Relaxed surfaces of PdPt2MnO6 (Cmmm)

Miller indices refer to the conventional cell with roughly a = 7.2 Å, b = 10.1 Å, c = 3.1 Å. A slab's termination, or an adsorbate's site, needn't be the most stable one. Unless it was free, the lattice is the bulk crystal's, which may come from another functional.

A (021) slab (4 Mn, 24 O, 4 Pd and 8 Pt atoms), relaxed in r2SCAN+U:
40
Lattice="6.9334 0 0 -3.2563 6.1212 0 0 0 23.6954" pbc="T T F"
O 0.922 1.836 7.144
O 2.489 4.445 7.144
O -0.464 4.444 7.361
Pd 2.635 2.582 7.782
Mn -2.328 5.564 7.843
Pt -0.668 2.535 7.901
Pt 1.125 5.521 7.901
O 6.029 0.543 8.377
O 2.828 0.698 8.5
O 4.389 3.297 8.5
O -0.57 2.719 9.896
O 1.009 5.347 9.896
O -2.066 5.406 10.002
Pt 2.789 0.414 10.504
Mn 6.282 0.391 10.515
Pd 1.167 3.464 10.502
Pt 4.621 3.464 10.504
O 4.398 1.523 11.027
O 1.324 1.613 11.179
O 2.875 4.195 11.179
O 2.784 0.085 12.516
O 4.91 3.624 12.516
O 6.642 0.175 12.669
Pt 1.318 1.283 13.191
Mn 4.758 1.307 13.18
Pd -0.316 4.355 13.194
Pt 3.163 4.355 13.191
O 2.917 2.413 13.694
O -0.158 2.472 13.799
O 1.421 5.1 13.799
O 1.279 1 15.195
O 3.395 4.522 15.195
O 5.012 1.155 15.318
Pt -0.275 2.298 15.794
Pt 1.519 5.284 15.794
Mn 3.178 2.256 15.853
Pd -1.784 5.237 15.914
O 1.314 3.375 16.334
O -1.639 3.374 16.551
O -0.071 5.983 16.551

A (110) slab (4 Mn, 24 O, 4 Pd and 8 Pt atoms, net moment 2 μB), relaxed in r2SCAN+U with the first 16 atoms held:
40
Lattice="6.333 0 0 -3.1665 6.1681 0 0 0 24.4303" pbc="T T F"
O 0 3.957 10.514
O 3.166 3.957 10.514
Pd 0 2.035 10.991
Pd 3.166 2.035 10.991
Pt -1.583 5.119 10.991
Pt 1.583 5.119 10.991
O 0 0.112 11.467
O 3.166 0.112 11.467
O 0 2.219 12.963
O 3.166 2.219 12.963
O -1.583 4.876 13.007
O 1.583 4.876 13.007
Pt 1.583 3.052 13.902
Pt 4.75 3.052 13.902
Mn 0 6.136 13.902
Mn 3.166 6.136 13.902
O 3.166 0.32 7.107
O 0 0.25 7.155
O -1.518 3.037 7.484
O 1.518 3.037 7.484
Pt 1.584 1.061 8.09
Pt 4.749 1.061 8.09
Mn 3.166 4.127 8.105
Mn 0 4.092 8.154
O -1.538 5.324 8.918
O 1.538 5.324 8.918
O 3.166 1.855 9.049
O 0 1.804 9.077
O 1.551 1.211 14.718
O 4.782 1.211 14.718
O 0 3.874 14.863
O 3.166 3.874 14.865
O 0 5.979 16.393
O 3.166 5.976 16.397
Pt 1.584 0.979 16.897
Pt 4.749 0.979 16.897
Pd 0 4.028 16.882
Pd 3.166 4.028 16.887
O 0 2.128 17.432
O 3.166 2.126 17.435

A (001) slab (8 Mn, 48 O, 8 Pd and 16 Pt atoms), relaxed in r2SCAN+U:
80
Lattice="7.1408 0 0 0 10.0595 0 0 0 26.946" pbc="T T F"
Pd 0 0 7.089
O 1.549 1.279 7.143
O 5.592 1.279 7.143
O 1.549 8.781 7.143
O 5.592 8.781 7.143
Mn 3.57 0 7.227
O 0 3.32 8.62
O 0 6.739 8.62
O 3.57 1.459 8.739
Pt 1.735 2.369 8.696
Pt 5.406 2.369 8.696
Pt 1.735 7.69 8.696
Pt 5.406 7.69 8.696
O 3.57 8.6 8.739
Mn 0 5.03 10.082
Pd 0 0 10.334
O 2.048 3.725 10.271
O 5.093 3.725 10.271
Pd 3.57 5.03 10.282
O 2.048 6.335 10.271
O 5.093 6.335 10.271
Mn 3.57 0 10.366
O 1.519 1.279 10.37
O 5.622 1.279 10.37
O 1.519 8.781 10.37
O 5.622 8.781 10.37
O 3.57 1.567 11.917
Pt 1.782 2.541 11.891
Pt 5.359 2.541 11.891
O 0 3.508 11.855
O 0 6.552 11.855
Pt 1.782 7.518 11.891
Pt 5.359 7.518 11.891
O 3.57 8.492 11.917
Mn 0 5.03 13.427
Pd 0 0 13.488
Mn 3.57 0 13.519
O 1.506 1.287 13.475
O 5.635 1.287 13.475
O 2.065 3.742 13.471
O 5.076 3.742 13.471
Pd 3.57 5.03 13.458
O 2.065 6.317 13.471
O 5.076 6.317 13.471
O 1.506 8.772 13.475
O 5.635 8.772 13.475
O 0 3.462 15.029
O 0 6.597 15.029
O 3.57 1.522 15.091
Pt 1.788 2.488 15.055
Pt 5.353 2.488 15.055
Pt 1.788 7.571 15.055
Pt 5.353 7.571 15.055
O 3.57 8.538 15.091
O 2.051 3.751 16.575
O 5.089 3.751 16.575
Mn 0 5.03 16.58
Pd 3.57 5.03 16.611
O 2.051 6.308 16.575
O 5.089 6.308 16.575
Pd 0 0 16.663
O 1.523 1.305 16.675
O 5.618 1.305 16.675
O 1.523 8.754 16.675
O 5.618 8.754 16.675
Mn 3.57 0 16.864
O 0 3.571 18.206
O 0 6.488 18.206
O 3.57 1.71 18.326
Pt 1.836 2.661 18.25
Pt 5.305 2.661 18.25
Pt 1.836 7.399 18.25
Pt 5.305 7.399 18.25
O 3.57 8.35 18.326
Mn 0 5.03 19.719
O 2.022 3.751 19.803
O 5.119 3.751 19.803
O 2.022 6.309 19.803
O 5.119 6.309 19.803
Pd 3.57 5.03 19.859

A (310) slab (10 Mn, 60 O, 10 Pd and 20 Pt atoms, net moment 1.9 μB), relaxed in r2SCAN+U with the first 40 atoms held:
100
Lattice="6.333 0 0 -3.1665 15.5058 0 0 0 27.3757" pbc="T T F"
Pd 0 4.072 11.773
Pd 3.166 4.072 11.773
Pt -1.583 11.825 11.773
Pt 1.583 11.825 11.773
O 0 12.95 12.33
O 3.166 12.95 12.33
O 1.583 7.463 12.575
O 4.75 7.463 12.575
Pt 1.583 1.214 12.931
Pt 4.75 1.214 12.931
O 0 2.47 12.937
O 3.166 2.47 12.937
Mn 0 8.967 12.931
Mn 3.166 8.967 12.931
O 0 15.464 12.925
O 3.166 15.464 12.925
O -1.583 10.471 13.287
O 1.583 10.471 13.287
O 0 4.984 13.531
O 3.166 4.984 13.531
Pt 1.583 6.109 14.089
Pt 4.75 6.109 14.089
Pd 0 13.862 14.089
Pd 3.166 13.862 14.089
O 0 7.234 14.646
O 3.166 7.234 14.646
O 1.583 1.746 14.891
O 4.75 1.746 14.891
Mn 0 3.25 15.247
Mn 3.166 3.25 15.247
O 0 9.748 15.241
O 3.166 9.748 15.241
Pt -1.583 11.003 15.247
Pt 1.583 11.003 15.247
O 0 12.259 15.253
O 3.166 12.259 15.253
O 1.583 4.755 15.603
O 4.75 4.755 15.603
O 0 14.773 15.848
O 3.166 14.773 15.848
O 0 13.148 6.7
O 3.166 13.152 6.705
Pt -1.583 12.15 7.399
Pt 1.583 12.15 7.399
O 0 11.042 7.939
O 3.166 11.044 7.939
Pd 0 14.684 7.883
Pd 3.166 14.687 7.891
O 0 1.009 8.676
O 3.166 1.007 8.675
Pd 0 9.729 9.37
Pd 3.166 9.727 9.369
Pt 1.584 1.954 9.506
Pt 4.749 1.954 9.506
O 3.166 3.049 10.058
O 0 3.052 10.056
O -1.576 13.307 10.384
O 1.576 13.307 10.384
O 0 5.679 10.559
O 3.166 5.68 10.561
Pt 1.583 6.913 10.6
Pt 4.75 6.913 10.6
O 0 8.185 10.627
O 3.166 8.186 10.631
Mn 0 14.523 10.775
Mn 3.166 14.522 10.773
O 1.587 0.517 10.967
O 4.746 0.517 10.967
O 0 10.711 11.175
O 3.166 10.711 11.175
Pt 1.583 0.344 16.418
Pt 4.75 0.344 16.418
Pd 0 8.181 16.367
Pd 3.166 8.181 16.367
O 0 1.409 17.009
O 3.166 1.409 17.01
O -1.583 11.68 17.202
O 1.583 11.68 17.202
O 0 6.599 17.472
O 3.166 6.599 17.471
Mn 0 13.041 17.535
Mn 3.166 13.041 17.535
Pt 1.583 5.379 17.573
Pt 4.75 5.379 17.573
O 0 4.179 17.701
O 3.166 4.179 17.701
O -1.583 14.256 17.765
O 1.583 14.256 17.765
O 0 9.163 18.059
O 3.166 9.163 18.059
Pt -1.583 10.261 18.675
Pt 1.583 10.261 18.675
O 0 11.37 19.25
O 3.166 11.37 19.25
O 1.583 6.251 19.426
O 4.75 6.251 19.426
Mn 0 7.501 19.583
Mn 3.166 7.501 19.583
O -1.583 8.705 19.982
O 1.583 8.705 19.982
